Relaxed structures: Mg2PdO4

In Mg2PdO4, one Mg atom in 16 (6-fold site) was replaced by Li, Be or Ca. All runs used one cell of 56 atoms, in which the atoms and the lattice relaxed.

Mg2PdO4 (Imma), relaxed in r2SCAN:
{"group": "Imma", "cell": {"a": 5.927, "b": 6.043, "c": 8.52}, "sites": [["Mg", "4d", 0.25, 0.25, 0.75], ["Mg", "4e", 0, 0.25, 0.3575], ["O", "8h", 0, 0.0193, 0.7645], ["O", "8i", 0.2266, 0.25, 0.9971], ["Pd", "4a", 0, 0, 0]]}

Mg2PdO4 (Imma), relaxed in PBEsol:
{"group": "Imma", "cell": {"a": 5.919, "b": 6.053, "c": 8.524}, "sites": [["Mg", "4d", 0.25, 0.25, 0.75], ["Mg", "4e", 0, 0.25, 0.356], ["O", "8h", 0, 0.0197, 0.7654], ["O", "8i", 0.225, 0.25, 0.9977], ["Pd", "4a", 0, 0, 0]]}

Mg2PdO4 (Imma), relaxed in r2SCAN+D3(BJ):
{"group": "Imma", "cell": {"a": 5.903, "b": 6.026, "c": 8.483}, "sites": [["Mg", "4d", 0.25, 0.25, 0.75], ["Mg", "4e", 0, 0.25, 0.3579], ["O", "8h", 0, 0.0193, 0.764], ["O", "8i", 0.2271, 0.25, 0.997], ["Pd", "4a", 0, 0, 0]]}

Li substituting for Mg (6-fold site) in Mg2PdO4 (Imma), 1 in 16, spin-polarized, relaxed in r2SCAN:
{"group": "C2/m", "cell": {"a": 11.763, "b": 12.101, "c": 10.363, "beta": 124.48}, "sites": [["Li", "2b", 0, 0.5, 0], ["Mg", "2a", 0, 0, 0], ["Mg", "4f", 0.25, 0.25, 0.5], ["Mg", "4h", 0, 0.2502, 0.5], ["Mg", "4i", 0.1784, 0.5, 0.6072], ["Mg", "4i", 0.1799, 0, 0.6076], ["Mg", "4i", 0.2467, 0.5, 0.0013], ["Mg", "8j", 0.1783, 0.2497, 0.1072], ["O", "4i", 0.1121, 0, 0.2463], ["O", "4i", 0.1124, 0.5, 0.2495], ["O", "4i", 0.1155, 0.5, 0.7542], ["O", "4i", 0.1157, 0, 0.7531], ["O", "8j", 0.1122, 0.2496, 0.7464], ["O", "8j", 0.1156, 0.2497, 0.2535], ["O", "8j", 0.1166, 0.382, 0.9818], ["O", "8j", 0.1172, 0.1342, 0.4843], ["O", "8j", 0.1173, 0.366, 0.4845], ["O", "8j", 0.1181, 0.1153, 0.9843], ["Pd", "8j", 0.0002, 0.125, 0.75], ["Pd", "8j", 0.0003, 0.3754, 0.2493]]}

Li substituting for Mg (6-fold site) in Mg2PdO4 (Imma), 1 in 16, spin-polarized, relaxed in PBEsol:
{"group": "C2/m", "cell": {"a": 11.739, "b": 12.122, "c": 10.36, "beta": 124.41}, "sites": [["Li", "2b", 0, 0.5, 0], ["Mg", "2a", 0, 0, 0], ["Mg", "4f", 0.25, 0.25, 0.5], ["Mg", "4h", 0, 0.2503, 0.5], ["Mg", "4i", 0.1778, 0.5, 0.606], ["Mg", "4i", 0.1795, 0, 0.6064], ["Mg", "4i", 0.2464, 0.5, 0.0014], ["Mg", "8j", 0.1775, 0.25, 0.1054], ["O", "4i", 0.1116, 0, 0.2468], ["O", "4i", 0.1118, 0.5, 0.2498], ["O", "4i", 0.1144, 0.5, 0.7536], ["O", "4i", 0.1146, 0, 0.7525], ["O", "8j", 0.1117, 0.2496, 0.747], ["O", "8j", 0.1146, 0.2497, 0.2529], ["O", "8j", 0.1158, 0.3823, 0.9809], ["O", "8j", 0.1167, 0.1343, 0.4834], ["O", "8j", 0.117, 0.3659, 0.4838], ["O", "8j", 0.1175, 0.1151, 0.9833], ["Pd", "8j", 0.0003, 0.125, 0.7501], ["Pd", "8j", 0.0003, 0.3753, 0.2493]]}

Li substituting for Mg (6-fold site) in Mg2PdO4 (Imma), 1 in 16, spin-polarized, relaxed in r2SCAN+D3(BJ):
{"group": "C2/m", "cell": {"a": 11.71, "b": 12.067, "c": 10.316, "beta": 124.46}, "sites": [["Li", "2b", 0, 0.5, 0], ["Mg", "2a", 0, 0, 0], ["Mg", "4f", 0.25, 0.25, 0.5], ["Mg", "4h", 0, 0.2504, 0.5], ["Mg", "4i", 0.1785, 0.5, 0.6077], ["Mg", "4i", 0.1801, 0, 0.608], ["Mg", "4i", 0.2466, 0.5, 0.0015], ["Mg", "8j", 0.1786, 0.2497, 0.1076], ["O", "4i", 0.1123, 0, 0.2462], ["O", "4i", 0.1126, 0.5, 0.2487], ["O", "4i", 0.1158, 0.5, 0.7545], ["O", "4i", 0.116, 0, 0.7531], ["O", "8j", 0.1124, 0.2496, 0.7463], ["O", "8j", 0.116, 0.2496, 0.2537], ["O", "8j", 0.1165, 0.382, 0.9825], ["O", "8j", 0.1174, 0.1342, 0.4848], ["O", "8j", 0.1175, 0.3661, 0.4848], ["O", "8j", 0.1184, 0.1153, 0.9848], ["Pd", "8j", 0.0002, 0.125, 0.75], ["Pd", "8j", 0.0004, 0.3754, 0.2491]]}

Be substituting for Mg (6-fold site) in Mg2PdO4 (Imma), 1 in 16, relaxed in r2SCAN:
{"group": "C2/m", "cell": {"a": 11.771, "b": 12.039, "c": 10.304, "beta": 124.57}, "sites": [["Be", "2b", 0, 0.5, 0], ["Mg", "2a", 0, 0, 0], ["Mg", "4f", 0.25, 0.25, 0.5], ["Mg", "4h", 0, 0.2514, 0.5], ["Mg", "4i", 0.1776, 0.5, 0.6092], ["Mg", "4i", 0.1806, 0, 0.6091], ["Mg", "4i", 0.2473, 0.5, 0.0033], ["Mg", "8j", 0.1774, 0.2532, 0.106], ["O", "4i", 0.1094, 0.5, 0.2337], ["O", "4i", 0.1124, 0, 0.2466], ["O", "4i", 0.1145, 0, 0.752], ["O", "4i", 0.1151, 0.5, 0.7576], ["O", "8j", 0.108, 0.392, 0.99], ["O", "8j", 0.1125, 0.2513, 0.7496], ["O", "8j", 0.1162, 0.2495, 0.2525], ["O", "8j", 0.1166, 0.3667, 0.4825], ["O", "8j", 0.1182, 0.1349, 0.4864], ["O", "8j", 0.1204, 0.1164, 0.9858], ["Pd", "8j", 0.0003, 0.1253, 0.2502], ["Pd", "8j", 0.001, 0.3762, 0.2455]]}

Be substituting for Mg (6-fold site) in Mg2PdO4 (Imma), 1 in 16, relaxed in PBEsol:
{"group": "C2/m", "cell": {"a": 11.754, "b": 12.059, "c": 10.297, "beta": 124.52}, "sites": [["Be", "2b", 0, 0.5, 0], ["Mg", "2a", 0, 0, 0], ["Mg", "4f", 0.25, 0.25, 0.5], ["Mg", "4h", 0, 0.2514, 0.5], ["Mg", "4i", 0.1767, 0.5, 0.6079], ["Mg", "4i", 0.1803, 0, 0.608], ["Mg", "4i", 0.2473, 0.5, 0.0036], ["Mg", "8j", 0.1767, 0.2532, 0.1045], ["O", "4i", 0.1085, 0.5, 0.2327], ["O", "4i", 0.112, 0, 0.2474], ["O", "4i", 0.1133, 0, 0.7512], ["O", "4i", 0.1141, 0.5, 0.7574], ["O", "8j", 0.1075, 0.3924, 0.9898], ["O", "8j", 0.112, 0.2514, 0.7502], ["O", "8j", 0.1151, 0.2495, 0.2518], ["O", "8j", 0.1161, 0.3666, 0.4814], ["O", "8j", 0.118, 0.1351, 0.4858], ["O", "8j", 0.1201, 0.1162, 0.9851], ["Pd", "8j", 0.0003, 0.1253, 0.2503], ["Pd", "8j", 0.0009, 0.3762, 0.2451]]}

Be substituting for Mg (6-fold site) in Mg2PdO4 (Imma), 1 in 16, relaxed in r2SCAN+D3(BJ):
{"group": "C2/m", "cell": {"a": 11.724, "b": 12.006, "c": 10.26, "beta": 124.58}, "sites": [["Be", "2b", 0, 0.5, 0], ["Mg", "2a", 0, 0, 0], ["Mg", "4f", 0.25, 0.25, 0.5], ["Mg", "4h", 0, 0.2515, 0.5], ["Mg", "4i", 0.1778, 0.5, 0.6096], ["Mg", "4i", 0.1811, 0, 0.6095], ["Mg", "4i", 0.2474, 0.5, 0.0034], ["Mg", "8j", 0.1776, 0.2531, 0.1062], ["O", "4i", 0.1094, 0.5, 0.2331], ["O", "4i", 0.1127, 0, 0.2467], ["O", "4i", 0.1147, 0, 0.7519], ["O", "4i", 0.1154, 0.5, 0.7577], ["O", "8j", 0.1084, 0.392, 0.9906], ["O", "8j", 0.1127, 0.2513, 0.7495], ["O", "8j", 0.1165, 0.2494, 0.2525], ["O", "8j", 0.1169, 0.3668, 0.4829], ["O", "8j", 0.1185, 0.1349, 0.4871], ["O", "8j", 0.1206, 0.1163, 0.9863], ["Pd", "8j", 0.0003, 0.1253, 0.2503], ["Pd", "8j", 0.001, 0.3761, 0.2454]]}

Ca substituting for Mg (6-fold site) in Mg2PdO4 (Imma), 1 in 16, relaxed in r2SCAN:
{"group": "C2/m", "cell": {"a": 11.948, "b": 12.129, "c": 10.426, "beta": 124.8}, "sites": [["Ca", "2a", 0, 0, 0], ["Mg", "2b", 0, 0.5, 0], ["Mg", "4f", 0.25, 0.25, 0.5], ["Mg", "4h", 0, 0.2482, 0.5], ["Mg", "4i", 0.0712, 0, 0.3953], ["Mg", "4i", 0.0752, 0.5, 0.3953], ["Mg", "4i", 0.2428, 0.5, 0.996], ["Mg", "8j", 0.0729, 0.2527, 0.892], ["O", "4i", 0.1331, 0.5, 0.7474], ["O", "4i", 0.136, 0.5, 0.2476], ["O", "4i", 0.1391, 0, 0.7539], ["O", "4i", 0.1502, 0, 0.2663], ["O", "8j", 0.1297, 0.3855, 0.0151], ["O", "8j", 0.1301, 0.3634, 0.5113], ["O", "8j", 0.133, 0.1344, 0.516], ["O", "8j", 0.1335, 0.2483, 0.7446], ["O", "8j", 0.1395, 0.2491, 0.2528], ["O", "8j", 0.1484, 0.1223, 0.02], ["Pd", "8j", 0.2442, 0.374, 0.7451], ["Pd", "8j", 0.2497, 0.3752, 0.2496]]}

Ca substituting for Mg (6-fold site) in Mg2PdO4 (Imma), 1 in 16, relaxed in PBEsol:
{"group": "C2/m", "cell": {"a": 11.928, "b": 12.149, "c": 10.422, "beta": 124.78}, "sites": [["Ca", "2a", 0, 0, 0], ["Mg", "2b", 0, 0.5, 0], ["Mg", "4f", 0.25, 0.25, 0.5], ["Mg", "4h", 0, 0.2484, 0.5], ["Mg", "4i", 0.0719, 0, 0.3965], ["Mg", "4i", 0.076, 0.5, 0.3968], ["Mg", "4i", 0.2431, 0.5, 0.9961], ["Mg", "8j", 0.0736, 0.2527, 0.8934], ["O", "4i", 0.1337, 0.5, 0.7469], ["O", "4i", 0.1371, 0.5, 0.2482], ["O", "4i", 0.1396, 0, 0.7532], ["O", "4i", 0.1507, 0, 0.2661], ["O", "8j", 0.1302, 0.3856, 0.016], ["O", "8j", 0.1307, 0.3633, 0.5122], ["O", "8j", 0.1333, 0.1346, 0.5165], ["O", "8j", 0.1347, 0.2484, 0.7453], ["O", "8j", 0.14, 0.2492, 0.2522], ["O", "8j", 0.1482, 0.1218, 0.0205], ["Pd", "8j", 0.2445, 0.374, 0.7453], ["Pd", "8j", 0.2497, 0.3752, 0.2497]]}

Ca substituting for Mg (6-fold site) in Mg2PdO4 (Imma), 1 in 16, relaxed in r2SCAN+D3(BJ):
{"group": "C2/m", "cell": {"a": 11.9, "b": 12.096, "c": 10.38, "beta": 124.82}, "sites": [["Ca", "2a", 0, 0, 0], ["Mg", "2b", 0, 0.5, 0], ["Mg", "4f", 0.25, 0.25, 0.5], ["Mg", "4h", 0, 0.2482, 0.5], ["Mg", "4i", 0.0708, 0, 0.3947], ["Mg", "4i", 0.0752, 0.5, 0.395], ["Mg", "4i", 0.2427, 0.5, 0.9958], ["Mg", "8j", 0.0724, 0.2527, 0.8914], ["O", "4i", 0.1328, 0.5, 0.7474], ["O", "4i", 0.1357, 0.5, 0.2474], ["O", "4i", 0.1389, 0, 0.7541], ["O", "4i", 0.1501, 0, 0.2666], ["O", "8j", 0.1294, 0.3855, 0.0145], ["O", "8j", 0.1298, 0.3634, 0.5107], ["O", "8j", 0.1328, 0.1344, 0.5154], ["O", "8j", 0.1332, 0.2483, 0.7445], ["O", "8j", 0.1393, 0.2491, 0.2528], ["O", "8j", 0.1482, 0.1224, 0.0195], ["Pd", "8j", 0.2441, 0.374, 0.745], ["Pd", "8j", 0.2496, 0.3752, 0.2495]]}
